Relaxed crystal structures

Cs4CuGaSe4 (I222), relaxed in r2SCAN+rVV10:
{"group": "I222", "cell": {"a": 7.348, "b": 14.254, "c": 6.619}, "sites": [["Ga", "2a", 0, 0, 0], ["Cu", "2c", 0, 0, 0.5], ["Se", "8k", 0.1729, 0.0944, 0.2393], ["Cs", "8k", 0.1714, 0.3531, 0.2374]]}

Cs4CuGaTe4 (I222), relaxed in r2SCAN+rVV10:
{"group": "I222", "cell": {"a": 7.747, "b": 15.098, "c": 7.1}, "sites": [["Ga", "2a", 0, 0, 0], ["Cu", "2c", 0, 0, 0.5], ["Te", "8k", 0.1754, 0.0973, 0.2452], ["Cs", "8k", 0.1764, 0.3562, 0.2411]]}

Cs2CuGaI6 (Imm2), relaxed in r2SCAN+rVV10:
{"group": "Imm2", "cell": {"a": 8.464, "b": 10.445, "c": 9.347}, "sites": [["Ga", "2a", 0, 0, 0.1505], ["Cu", "2a", 0, 0, 0.887], ["I", "4d", 0, 0.2256, 0.0292], ["I", "4c", 0.2497, 0, 0.3079], ["I", "4c", 0.2666, 0, 0.762], ["Cs", "4d", 0, 0.2566, 0.5425]]}

Cs2LiGaI6 (Imm2), relaxed in r2SCAN+rVV10:
{"group": "Imm2", "cell": {"a": 8.508, "b": 9.997, "c": 10.179}, "sites": [["Ga", "2a", 0, 0, 0.1505], ["Li", "2a", 0, 0, 0.8375], ["I", "4d", 0, 0.2136, 0.0143], ["I", "4c", 0.2506, 0, 0.2925], ["I", "4c", 0.2656, 0, 0.7207], ["Cs", "4d", 0, 0.2619, 0.5075]]}

Cs2CuGaI6 (Pm), relaxed in r2SCAN+rVV10:
{"group": "Pm", "cell": {"a": 7.473, "b": 7.759, "c": 7.341, "beta": 97.43}, "sites": [["Ga", "1a", 0.156, 0, 0.195], ["I", "1a", 0.5012, 0, 0.197], ["I", "1a", 0.1185, 0, 0.538], ["Cs", "1a", 0.6418, 0, 0.7143], ["Cu", "1b", 0.7814, 0.5, 0.1576], ["I", "1b", 0.5027, 0.5, 0.9264], ["I", "1b", 0.8229, 0.5, 0.5018], ["Cs", "1b", 0.3179, 0.5, 0.4058], ["I", "2c", 0.0034, 0.2582, 0.0203]]}

Cs2CuGaAt6 (Cm), relaxed in r2SCAN+rVV10:
{"group": "Im", "cell": {"a": 10.652, "b": 8.595, "c": 9.558, "beta": 92.05}, "sites": [["Ga", "2a", 0.01, 0, 0.148], ["Cu", "2a", 1.0439, 0, 0.8972], ["At", "2a", 0.2569, 0, 0.0736], ["At", "2a", 0.7944, 0, 0.9852], ["At", "4b", 0.9944, 0.2553, 0.3069], ["At", "4b", 0.0573, 0.2669, 0.7612], ["Cs", "2a", 0.2818, 0, 0.5112], ["Cs", "2a", 0.7735, 0, 0.5622]]}

Cs4CuGaTe4 (I-4), relaxed in r2SCAN+rVV10:
{"group": "I-4", "cell": {"a": 12.109, "c": 7.031}, "sites": [["Ga", "2a", 0, 0, 0], ["Cu", "2b", 0, 0, 0.5], ["Te", "8g", 0.8502, 0.0724, 0.2437], ["Cs", "8g", 0.1261, 0.2394, 0.2638]]}

Cs4CuGaTe4 (P-42m), relaxed in r2SCAN+rVV10:
{"group": "P-42m", "cell": {"a": 7.597, "c": 7.133}, "sites": [["Ga", "1a", 0, 0, 0], ["Cu", "1c", 0, 0, 0.5], ["Te", "4n", 0.1864, 0.1864, 0.2457], ["Cs", "4n", 0.2994, 0.2994, 0.7427]]}

Cs5CuGaSb3 (R3m), relaxed in r2SCAN+rVV10:
{"group": "R3m", "cell": {"a": 6.494, "c": 39.18}, "sites": [["Sb", "3a", 0, 0, 0], ["Ga", "3a", 0, 0, 0.0623], ["Sb", "3a", 0, 0, 0.1241], ["Cu", "3a", 0, 0, 0.9372], ["Sb", "3a", 0, 0, 0.8763], ["Cs", "3a", 0, 0, 0.2291], ["Cs", "3a", 0, 0, 0.3731], ["Cs", "3a", 0, 0, 0.5037], ["Cs", "3a", 0, 0, 0.6207], ["Cs", "3a", 0, 0, 0.781]]}

Cs4CuGaPo4 (I222), relaxed in r2SCAN+rVV10:
{"group": "I222", "cell": {"a": 7.898, "b": 15.389, "c": 7.308}, "sites": [["Ga", "2a", 0, 0, 0], ["Cu", "2c", 0, 0, 0.5], ["Po", "8k", 0.1771, 0.0997, 0.2464], ["Cs", "8k", 0.1794, 0.3582, 0.2419]]}

CsCuGaAt5 (P3), relaxed in r2SCAN+rVV10:
{"group": "P3", "cell": {"a": 7.344, "c": 7.132}, "sites": [["Cs", "1a", 0, 0, 0.5], ["Ga", "1b", "1/3", "2/3", 0.1381], ["At", "1b", "1/3", "2/3", 0.5069], ["Cu", "1c", "2/3", "1/3", 0.8551], ["At", "1c", "2/3", "1/3", 0.4935], ["At", "3d", 0.3148, 0.9999, 0.002]]}

Fr4CuGaTe4 (I222), relaxed in r2SCAN+rVV10:
{"group": "I222", "cell": {"a": 7.861, "b": 15.36, "c": 7.144}, "sites": [["Ga", "2a", 0, 0, 0], ["Cu", "2c", 0, 0, 0.5], ["Te", "8k", 0.1727, 0.095, 0.2453], ["Fr", "8k", 0.1743, 0.3545, 0.2416]]}

Cs4CuGaTe4 (P-1), relaxed in r2SCAN+rVV10:
{"group": "P-1", "cell": {"a": 7.851, "b": 9.668, "c": 14.872, "alpha": 67.27, "beta": 97.71, "gamma": 62.69}, "sites": [["Ga", "2i", 0.0116, 0.0048, 0.1216], ["Cu", "2i", 0.0287, 0.1011, 0.3074], ["Te", "2i", 0.0619, 0.1872, 0.9493], ["Te", "2i", 0.7077, 0.2194, 0.1533], ["Te", "2i", 0.3166, 0.8193, 0.3027], ["Te", "2i", 0.0657, 0.2713, 0.3909], ["Cs", "2i", 0.5536, 0.6675, 0.1259], ["Cs", "2i", 0.1993, 0.3039, 0.1529], ["Cs", "2i", 0.8847, 0.7354, 0.3505], ["Cs", "2i", 0.404, 0.7548, 0.5801]]}

Cs4CuGaTe4 (Pban), relaxed in r2SCAN+rVV10:
{"group": "Pban", "origin": 1, "cell": {"a": 7.748, "b": 15.097, "c": 7.096}, "sites": [["Ga", "2a", 0, 0, 0], ["Cu", "2d", 0, 0, 0.5], ["Te", "8m", 0.1757, 0.097, 0.2461], ["Cs", "8m", 0.1764, 0.3559, 0.2559]]}
